Relaxed structures: Pm-3m LaZn(100) on Fm-3m NaH(100)

8 cells of LaZn(100) on 9 of NaH(100), with [01-1] along [011]; the film is strained by −4.5% and −4.5% in the plane and +6.3% along its normal. The learned potential PET-MAD placed the film on the substrate, for up to three pairs of terminations. DFT then relaxed up to 6 Å on each side of the interface, with the rest of the substrate held and the rest of the film rigid, and the same atoms of each slab alone.

The interface (72 H, 32 La, 72 Na and 32 Zn atoms), relaxed in r2SCAN+rVV10:
208
Lattice="10.0954 0 0 0 10.0954 0 0 0 46.08" pbc="T T F"
H 3.363 0.004 6.908
H 6.728 0.004 6.908
H 10.094 0.004 6.908
Na 1.685 1.683 6.929
Na 5.05 1.683 6.929
Na 8.415 1.683 6.929
H 3.363 3.369 6.908
H 6.728 3.369 6.908
H 10.094 3.369 6.908
Na 1.685 5.048 6.929
Na 5.05 5.048 6.929
Na 8.415 5.048 6.929
H 3.363 6.734 6.908
H 6.728 6.734 6.908
H 10.094 6.734 6.908
Na 1.685 8.413 6.929
Na 5.05 8.413 6.929
Na 8.415 8.413 6.929
Na 0.01 0.007 9.297
Na 3.375 0.007 9.297
Na 6.74 0.007 9.297
H 1.685 1.69 9.303
H 5.051 1.69 9.303
H 8.416 1.69 9.303
Na 0.01 3.372 9.297
Na 3.375 3.372 9.297
Na 6.74 3.372 9.297
H 1.685 5.055 9.303
H 5.051 5.055 9.303
H 8.416 5.055 9.303
Na 0.01 6.737 9.297
Na 3.375 6.737 9.297
Na 6.74 6.737 9.297
H 1.685 8.42 9.303
H 5.051 8.42 9.303
H 8.416 8.42 9.303
H 0 0 11.672
H 3.365 0 11.672
H 6.73 0 11.672
Na 1.683 1.683 11.672
Na 5.048 1.683 11.672
Na 8.413 1.683 11.672
H 0 3.365 11.672
H 3.365 3.365 11.672
H 6.73 3.365 11.672
Na 1.683 5.048 11.672
Na 5.048 5.048 11.672
Na 8.413 5.048 11.672
H 0 6.73 11.672
H 3.365 6.73 11.672
H 6.73 6.73 11.672
Na 1.683 8.413 11.672
Na 5.048 8.413 11.672
Na 8.413 8.413 11.672
Na 0 0 14.051
Na 3.365 0 14.051
Na 6.73 0 14.051
H 1.683 1.683 14.051
H 5.048 1.683 14.051
H 8.413 1.683 14.051
Na 0 3.365 14.051
Na 3.365 3.365 14.051
Na 6.73 3.365 14.051
H 1.683 5.048 14.051
H 5.048 5.048 14.051
H 8.413 5.048 14.051
Na 0 6.73 14.051
Na 3.365 6.73 14.051
Na 6.73 6.73 14.051
H 1.683 8.413 14.051
H 5.048 8.413 14.051
H 8.413 8.413 14.051
H 0 0 16.431
H 3.365 0 16.431
H 6.73 0 16.431
Na 1.683 1.683 16.431
Na 5.048 1.683 16.431
Na 8.413 1.683 16.431
H 0 3.365 16.431
H 3.365 3.365 16.431
H 6.73 3.365 16.431
Na 1.683 5.048 16.431
Na 5.048 5.048 16.431
Na 8.413 5.048 16.431
H 0 6.73 16.431
H 3.365 6.73 16.431
H 6.73 6.73 16.431
Na 1.683 8.413 16.431
Na 5.048 8.413 16.431
Na 8.413 8.413 16.431
Na 0 0 18.81
Na 3.365 0 18.81
Na 6.73 0 18.81
H 1.683 1.683 18.81
H 5.048 1.683 18.81
H 8.413 1.683 18.81
Na 0 3.365 18.81
Na 3.365 3.365 18.81
Na 6.73 3.365 18.81
H 1.683 5.048 18.81
H 5.048 5.048 18.81
H 8.413 5.048 18.81
Na 0 6.73 18.81
Na 3.365 6.73 18.81
Na 6.73 6.73 18.81
H 1.683 8.413 18.81
H 5.048 8.413 18.81
H 8.413 8.413 18.81
H 10.074 0.024 21.137
H 3.39 6.708 21.137
Na 1.684 8.414 21.09
H 3.404 0.036 21.185
H 6.733 0.017 21.221
Na 1.704 1.686 21.193
Na 5.042 1.675 21.228
Na 8.418 1.679 21.181
H 3.383 3.368 21.216
H 10.08 3.364 21.221
Na 1.663 5.044 21.192
Na 5.045 5.053 21.176
Na 8.423 5.055 21.228
H 6.729 6.714 21.218
H 10.062 6.693 21.185
Na 5.053 8.435 21.193
Na 8.411 8.393 21.193
H 6.731 3.367 21.258
H 1.685 8.414 23.202
Na 3.293 6.809 23.46
Na 0.077 10.021 23.461
Na 6.726 0.1 23.631
H 8.46 1.639 23.629
H 1.757 1.733 23.592
Na 3.464 3.361 23.609
Na 10.001 3.372 23.63
H 1.622 4.995 23.6
H 4.999 5.101 23.628
Na 6.74 6.634 23.613
H 8.369 8.338 23.591
H 5.104 8.484 23.601
Na 6.734 3.367 23.67
Na 0.106 6.822 23.76
Na 3.275 9.997 23.763
H 5.097 1.746 23.914
H 8.36 4.999 23.916
Zn 1.75 1.846 25.383
Zn 1.647 4.87 25.392
Zn 8.259 8.345 25.383
Zn 5.23 8.456 25.394
Zn 8.478 1.619 25.527
Zn 4.979 5.123 25.515
Zn 3.208 6.894 26.244
Zn 0.16 9.942 26.244
La 5.261 1.959 26.649
La 8.16 4.826 26.653
La 0.387 7.11 27.589
La 2.988 9.716 27.591
La 0.418 2.374 27.921
La 2.973 4.373 27.942
La 5.729 7.122 27.94
La 7.731 9.683 27.92
Zn 5.799 4.3 29.343
Zn 7.681 2.412 29.352
Zn 3.284 1.869 29.546
Zn 8.232 6.813 29.546
Zn 2.873 7.224 29.499
Zn 0.492 9.608 29.493
Zn 5.24 10.02 29.546
Zn 0.086 4.862 29.551
La 0.421 2.104 31.601
La 5.468 2.104 31.601
La 2.944 4.628 31.601
La 7.992 4.628 31.601
La 0.421 7.152 31.601
La 5.468 7.152 31.601
La 2.944 9.675 31.601
La 7.992 9.675 31.601
Zn 2.944 2.104 33.587
Zn 7.992 2.104 33.587
Zn 0.421 4.628 33.587
Zn 5.468 4.628 33.587
Zn 2.944 7.152 33.587
Zn 7.992 7.152 33.587
Zn 0.421 9.675 33.587
Zn 5.468 9.675 33.587
La 0.419 2.099 35.504
La 5.467 2.099 35.504
La 2.943 4.623 35.504
La 7.991 4.623 35.504
La 0.419 7.147 35.504
La 5.467 7.147 35.504
La 2.943 9.671 35.504
La 7.991 9.671 35.504
Zn 2.947 2.098 37.547
Zn 7.994 2.098 37.547
Zn 0.423 4.622 37.547
Zn 5.471 4.622 37.547
Zn 2.947 7.145 37.547
Zn 7.994 7.145 37.547
Zn 0.423 9.669 37.547
Zn 5.471 9.669 37.547
La 0.421 2.091 39.373
La 5.469 2.091 39.373
La 2.945 4.615 39.373
La 7.992 4.615 39.373
La 0.421 7.139 39.373
La 5.469 7.139 39.373
La 2.945 9.663 39.373
La 7.992 9.663 39.373

The strained slab of Pm-3m LaZn(100) alone (32 La and 32 Zn atoms), relaxed in r2SCAN+rVV10:
64
Lattice="10.0954 0 0 0 10.0954 0 0 0 26.88" pbc="T T F"
Zn 7.995 1.448 6.697
Zn 2.949 2.731 6.71
Zn 1.065 4.614 6.697
Zn 4.833 4.614 6.712
Zn 2.949 6.498 6.698
Zn 7.995 7.775 6.71
Zn 6.111 9.66 6.697
Zn 9.879 9.66 6.709
La 7.997 4.611 7.634
La 2.946 9.665 7.63
La 0.417 2.097 8.443
La 5.475 2.085 8.445
La 0.427 7.132 8.444
La 5.464 7.144 8.446
La 2.942 4.622 9.174
La 7.988 9.663 9.17
Zn 2.941 1.58 10.192
Zn 7.99 2.608 10.2
Zn 5.98 4.617 10.191
Zn 9.998 4.616 10.201
Zn 7.99 6.626 10.193
Zn 2.941 7.659 10.198
Zn 0.932 9.665 10.19
Zn 4.949 9.665 10.2
La 0.411 2.097 12.394
La 5.459 2.097 12.394
La 2.935 4.621 12.394
La 7.983 4.621 12.394
La 0.411 7.145 12.394
La 5.459 7.145 12.394
La 2.935 9.669 12.394
La 7.983 9.669 12.394
Zn 2.935 2.097 14.38
Zn 7.983 2.097 14.38
Zn 0.411 4.621 14.38
Zn 5.459 4.621 14.38
Zn 2.935 7.145 14.38
Zn 7.983 7.145 14.38
Zn 0.411 9.669 14.38
Zn 5.459 9.669 14.38
La 0.41 2.092 16.297
La 5.458 2.092 16.297
La 2.934 4.616 16.297
La 7.982 4.616 16.297
La 0.41 7.14 16.297
La 5.458 7.14 16.297
La 2.934 9.664 16.297
La 7.982 9.664 16.297
Zn 2.938 2.091 18.34
Zn 7.985 2.091 18.34
Zn 0.414 4.615 18.34
Zn 5.462 4.615 18.34
Zn 2.938 7.139 18.34
Zn 7.985 7.139 18.34
Zn 0.414 9.662 18.34
Zn 5.462 9.662 18.34
La 0.412 2.085 20.166
La 5.459 2.085 20.166
La 2.936 4.609 20.166
La 7.983 4.609 20.166
La 0.412 7.132 20.166
La 5.459 7.132 20.166
La 2.936 9.656 20.166
La 7.983 9.656 20.166

The interface (72 H, 32 La, 72 Na and 32 Zn atoms), relaxed in r2SCAN+rVV10:
208
Lattice="10.0954 0 0 0 10.0954 0 0 0 48" pbc="T T F"
H 3.363 0.004 7.401
H 6.728 0.004 7.401
H 10.094 0.004 7.401
Na 1.685 1.683 7.422
Na 5.05 1.683 7.422
Na 8.415 1.683 7.422
H 3.363 3.369 7.401
H 6.728 3.369 7.401
H 10.094 3.369 7.401
Na 1.685 5.048 7.422
Na 5.05 5.048 7.422
Na 8.415 5.048 7.422
H 3.363 6.734 7.401
H 6.728 6.734 7.401
H 10.094 6.734 7.401
Na 1.685 8.413 7.422
Na 5.05 8.413 7.422
Na 8.415 8.413 7.422
Na 0.01 0.007 9.791
Na 3.375 0.007 9.791
Na 6.74 0.007 9.791
H 1.685 1.69 9.797
H 5.051 1.69 9.797
H 8.416 1.69 9.797
Na 0.01 3.372 9.791
Na 3.375 3.372 9.791
Na 6.74 3.372 9.791
H 1.685 5.055 9.797
H 5.051 5.055 9.797
H 8.416 5.055 9.797
Na 0.01 6.737 9.791
Na 3.375 6.737 9.791
Na 6.74 6.737 9.791
H 1.685 8.42 9.797
H 5.051 8.42 9.797
H 8.416 8.42 9.797
H 0 0 12.165
H 3.365 0 12.165
H 6.73 0 12.165
Na 1.683 1.683 12.165
Na 5.048 1.683 12.165
Na 8.413 1.683 12.165
H 0 3.365 12.165
H 3.365 3.365 12.165
H 6.73 3.365 12.165
Na 1.683 5.048 12.165
Na 5.048 5.048 12.165
Na 8.413 5.048 12.165
H 0 6.73 12.165
H 3.365 6.73 12.165
H 6.73 6.73 12.165
Na 1.683 8.413 12.165
Na 5.048 8.413 12.165
Na 8.413 8.413 12.165
Na 0 0 14.545
Na 3.365 0 14.545
Na 6.73 0 14.545
H 1.683 1.683 14.545
H 5.048 1.683 14.545
H 8.413 1.683 14.545
Na 0 3.365 14.545
Na 3.365 3.365 14.545
Na 6.73 3.365 14.545
H 1.683 5.048 14.545
H 5.048 5.048 14.545
H 8.413 5.048 14.545
Na 0 6.73 14.545
Na 3.365 6.73 14.545
Na 6.73 6.73 14.545
H 1.683 8.413 14.545
H 5.048 8.413 14.545
H 8.413 8.413 14.545
H 0 0 16.924
H 3.365 0 16.924
H 6.73 0 16.924
Na 1.683 1.683 16.924
Na 5.048 1.683 16.924
Na 8.413 1.683 16.924
H 0 3.365 16.924
H 3.365 3.365 16.924
H 6.73 3.365 16.924
Na 1.683 5.048 16.924
Na 5.048 5.048 16.924
Na 8.413 5.048 16.924
H 0 6.73 16.924
H 3.365 6.73 16.924
H 6.73 6.73 16.924
Na 1.683 8.413 16.924
Na 5.048 8.413 16.924
Na 8.413 8.413 16.924
Na 0 0 19.304
Na 3.365 0 19.304
Na 6.73 0 19.304
H 1.683 1.683 19.304
H 5.048 1.683 19.304
H 8.413 1.683 19.304
Na 0 3.365 19.304
Na 3.365 3.365 19.304
Na 6.73 3.365 19.304
H 1.683 5.048 19.304
H 5.048 5.048 19.304
H 8.413 5.048 19.304
Na 0 6.73 19.304
Na 3.365 6.73 19.304
Na 6.73 6.73 19.304
H 1.683 8.413 19.304
H 5.048 8.413 19.304
H 8.413 8.413 19.304
Na 1.668 1.678 21.537
H 10.074 3.396 21.631
H 6.712 0.023 21.727
Na 5 1.68 21.673
Na 8.373 1.681 21.701
H 3.336 3.381 21.702
H 6.689 3.35 21.738
Na 8.415 5.045 21.733
Na 1.7 5.065 21.654
H 0.034 6.713 21.663
H 3.453 6.7 21.747
Na 1.729 8.364 21.743
Na 8.444 8.44 21.74
H 3.356 10.093 21.676
H 10.089 10.081 21.654
Na 5.043 5.004 21.783
Na 5.058 8.478 21.77
H 6.732 6.748 21.916
H 1.592 1.714 23.658
Na 10.065 3.195 23.982
Na 0.013 6.753 23.969
Na 0.031 0.21 24.076
H 8.615 4.925 24.128
Na 2.987 0.008 24.155
H 8.292 1.705 24.182
Na 2.969 3.346 24.242
Na 6.779 3.453 24.161
Na 3.925 6.823 24.22
H 1.894 8.005 24.208
H 8.708 8.581 24.172
Na 6.84 10.011 24.173
H 4.896 8.939 24.335
H 4.837 4.657 24.35
Na 7.106 6.735 24.531
H 1.285 5.093 24.869
H 5.769 1.758 25.705
La 9.511 4.736 26.806
La 1.892 6.885 26.755
La 7.859 1.719 26.934
La 9.307 8.79 26.933
La 4.817 3.94 27.01
La 4.808 9.709 26.972
La 1.954 1.699 27.702
La 7.117 6.848 28.014
Zn 4.18 6.796 28.684
Zn 2.131 4.664 28.828
Zn 2.111 8.962 28.916
Zn 5.257 1.753 29.076
Zn 7.268 3.902 29.08
Zn 7.215 9.723 29.144
Zn 0.055 6.774 29.165
Zn 9.555 1.77 29.395
La 2.465 1.765 30.904
La 4.678 4.412 30.872
La 4.635 9.193 30.894
La 9.851 4.293 31.03
La 9.828 9.325 31.053
La 2.368 6.793 31.238
La 7.264 6.787 31.198
La 7.172 1.772 31.386
Zn 4.762 1.758 33.069
Zn 9.809 1.758 33.069
Zn 2.238 4.282 33.069
Zn 7.285 4.282 33.069
Zn 4.762 6.805 33.069
Zn 9.809 6.805 33.069
Zn 2.238 9.329 33.069
Zn 7.285 9.329 33.069
La 2.238 1.758 35.055
La 7.285 1.758 35.055
La 4.762 4.282 35.055
La 9.809 4.282 35.055
La 2.238 6.805 35.055
La 7.285 6.805 35.055
La 4.762 9.329 35.055
La 9.809 9.329 35.055
Zn 4.768 1.758 37.032
Zn 9.816 1.758 37.032
Zn 2.244 4.282 37.032
Zn 7.292 4.282 37.032
Zn 4.768 6.806 37.032
Zn 9.816 6.806 37.032
Zn 2.244 9.329 37.032
Zn 7.292 9.329 37.032
La 2.241 1.748 38.994
La 7.289 1.748 38.994
La 4.765 4.272 38.994
La 9.813 4.272 38.994
La 2.241 6.796 38.994
La 7.289 6.796 38.994
La 4.765 9.319 38.994
La 9.813 9.319 38.994
Zn 4.769 1.749 40.814
Zn 9.817 1.749 40.814
Zn 2.246 4.273 40.814
Zn 7.293 4.273 40.814
Zn 4.769 6.797 40.814
Zn 9.817 6.797 40.814
Zn 2.246 9.321 40.814
Zn 7.293 9.321 40.814

The strained slab of Pm-3m LaZn(100) alone (32 La and 32 Zn atoms), relaxed in r2SCAN+rVV10:
64
Lattice="10.0954 0 0 0 10.0954 0 0 0 26.88" pbc="T T F"
La 2.179 1.759 6.732
La 7.227 1.759 6.732
La 4.703 4.283 6.732
La 9.751 4.283 6.732
La 2.179 6.807 6.732
La 7.227 6.807 6.732
La 4.703 9.331 6.732
La 9.751 9.331 6.732
Zn 4.703 1.76 8.52
Zn 9.751 1.76 8.52
Zn 2.179 4.284 8.52
Zn 7.227 4.284 8.52
Zn 4.703 6.807 8.52
Zn 9.751 6.807 8.52
Zn 2.179 9.331 8.52
Zn 7.227 9.331 8.52
La 2.179 1.76 10.536
La 7.227 1.76 10.536
La 4.703 4.284 10.536
La 9.751 4.284 10.536
La 2.179 6.808 10.536
La 7.227 6.808 10.536
La 4.703 9.332 10.536
La 9.751 9.332 10.536
Zn 4.703 1.762 12.458
Zn 9.751 1.762 12.458
Zn 2.179 4.285 12.458
Zn 7.227 4.285 12.458
Zn 4.703 6.809 12.458
Zn 9.751 6.809 12.458
Zn 2.179 9.333 12.458
Zn 7.227 9.333 12.458
La 2.179 1.762 14.445
La 7.227 1.762 14.445
La 4.703 4.285 14.445
La 9.751 4.285 14.445
La 2.179 6.809 14.445
La 7.227 6.809 14.445
La 4.703 9.333 14.445
La 9.751 9.333 14.445
Zn 4.71 1.762 16.422
Zn 9.758 1.762 16.422
Zn 2.186 4.286 16.422
Zn 7.234 4.286 16.422
Zn 4.71 6.809 16.422
Zn 9.758 6.809 16.422
Zn 2.186 9.333 16.422
Zn 7.234 9.333 16.422
La 2.183 1.752 18.384
La 7.231 1.752 18.384
La 4.707 4.276 18.384
La 9.754 4.276 18.384
La 2.183 6.799 18.384
La 7.231 6.799 18.384
La 4.707 9.323 18.384
La 9.754 9.323 18.384
Zn 4.711 1.753 20.204
Zn 9.759 1.753 20.204
Zn 2.187 4.277 20.204
Zn 7.235 4.277 20.204
Zn 4.711 6.801 20.204
Zn 9.759 6.801 20.204
Zn 2.187 9.325 20.204
Zn 7.235 9.325 20.204
